Relaxed crystal structures

Y2ZnO3S (P63mc), relaxed in r2SCAN:
{"group": "P6_3mc", "cell": {"a": 3.717, "c": 18.164}, "sites": [["S", "2b", "1/3", "2/3", 0], ["Y", "2a", 0, 0, 0.1193], ["O", "2b", "1/3", "2/3", 0.6415], ["O", "2a", 0, 0, 0.2382], ["Y", "2b", "1/3", "2/3", 0.7814], ["O", "2b", "1/3", "2/3", 0.3413], ["Zn", "2b", "1/3", "2/3", 0.444]]}

La2ZnO3S (R3m), relaxed in r2SCAN:
{"group": "R3m", "cell": {"a": 3.943, "c": 27.95}, "sites": [["S", "3a", 0, 0, 0], ["La", "3a", 0, 0, 0.7487], ["O", "3a", 0, 0, 0.4323], ["O", "3a", 0, 0, 0.8303], ["La", "3a", 0, 0, 0.5282], ["O", "3a", 0, 0, 0.2344], ["Zn", "3a", 0, 0, 0.3013]]}
